Relaxed surfaces of AuCuGa2Al2 (R-3m)

Miller indices refer to the conventional cell with roughly a = 4.2 Å, c = 20.3 Å. A slab's termination, or an adsorbate's site, needn't be the most stable one. Unless it was free, the lattice is the bulk crystal's, which may come from another functional.

A (0001) slab (4 Al, 2 Au, 2 Cu and 4 Ga atoms), relaxed in r2SCAN with the first 6 atoms held:
12
Lattice="4.1516 0 0 -2.0758 3.5954 0 0 0 26.1929" pbc="T T F"
Ga 2.076 1.198 10.703
Cu 0 2.397 11.473
Ga 0 0 12.244
Al 0 2.397 13.949
Au 0 0 14.893
Al 2.076 1.198 15.837
Al 0 0 7.287
Au 2.076 1.198 8.018
Al 0 2.397 8.989
Ga 0 0 17.603
Cu 2.076 1.198 18.283
Ga 0 2.397 18.898

A (01-12) slab (10 Al, 5 Au, 5 Cu and 10 Ga atoms), relaxed in r2SCAN:
30
Lattice="4.1516 0 0 0 7.247 0 0 0 29.5444" pbc="T T F"
Al 2.076 6.172 7.224
Ga 0 2.309 7.267
Au 0 4.848 7.86
Cu 2.076 1.218 8.032
Al 2.076 3.574 8.743
Ga 0 0.09 8.874
Ga 2.076 1.197 10.515
Al 0 4.986 10.453
Cu 0 0.054 11.409
Au 2.076 3.727 11.359
Al 0 2.415 12.18
Ga 2.076 6.198 12.248
Al 2.076 3.781 13.942
Ga 0 7.234 13.906
Au 0 2.49 14.772
Cu 2.076 6.114 14.772
Al 2.076 1.199 15.603
Ga 0 4.994 15.639
Ga 2.076 6.029 17.296
Al 0 2.565 17.364
Cu 0 4.926 18.135
Au 2.076 1.254 18.186
Ga 2.076 3.783 19.03
Al 0 7.242 19.091
Ga 0 4.891 20.67
Al 2.076 1.407 20.801
Cu 2.076 3.762 21.513
Au 0 0.133 21.684
Ga 0 2.671 22.278
Al 2.076 6.056 22.32

A (01-15) slab (10 Al, 5 Au, 5 Cu and 10 Ga atoms), relaxed in r2SCAN with the first 11 atoms held:
30
Lattice="4.1516 0 0 2.0758 9.0929 0 0 0 27.062" pbc="T T F"
Al 2.076 5.469 11.281
Au 4.152 3.97 11.56
Al 2.076 2.47 11.839
Ga 4.152 8.701 12.518
Cu 2.076 7.331 12.912
Ga 4.152 5.962 13.306
Al 4.152 3.1 13.985
Au 2.076 1.6 14.264
Al 4.152 0.101 14.544
Ga 2.076 6.331 15.223
Cu 4.152 4.962 15.616
Ga 2.069 4.08 7.511
Cu 4.144 2.829 7.696
Ga 2.068 1.398 7.914
Al 4.145 7.89 8.496
Au 2.071 6.397 8.785
Al 4.148 4.904 9.085
Ga 4.145 1.876 9.907
Cu 2.072 0.554 10.293
Ga 2.073 8.286 10.595
Ga 2.08 3.609 15.997
Al 2.079 0.765 16.746
Au 2.081 8.319 16.933
Al 4.16 6.847 17.226
Ga 4.159 3.953 18.002
Cu 2.085 2.634 18.331
Ga 4.163 1.254 18.768
Al 2.086 7.744 19.505
Al 2.086 4.753 19.628
Au 4.163 6.252 19.686

A (01-18) slab (10 Al, 5 Au, 5 Cu and 10 Ga atoms), relaxed in r2SCAN:
30
Lattice="4.1516 0 0 0 11.7769 0 0 0 22.7163" pbc="T T F"
Al 0 7.333 7.048
Ga 0 4.462 7.086
Au 2.076 8.883 7.124
Cu 2.076 2.995 7.245
Al 0 10.47 7.237
Ga 0 1.511 7.259
Ga 2.076 1.481 9.197
Al 2.076 4.479 9.169
Cu 0 0.06 9.33
Au 0 6.018 9.308
Al 2.076 7.536 9.297
Ga 2.076 10.444 9.309
Al 0 1.549 11.286
Ga 0 10.333 11.294
Au 2.076 3.065 11.358
Al 0 4.581 11.431
Ga 0 7.574 11.423
Cu 2.076 8.953 11.358
Au 0 0.112 13.409
Cu 0 6.07 13.386
Ga 2.076 7.463 13.408
Al 2.076 10.371 13.419
Al 2.076 1.651 13.547
Ga 2.076 4.649 13.519
Cu 2.076 3.135 15.471
Ga 0 4.619 15.457
Al 0 7.437 15.479
Ga 0 1.668 15.63
Au 2.076 9.024 15.592
Al 0 10.573 15.668
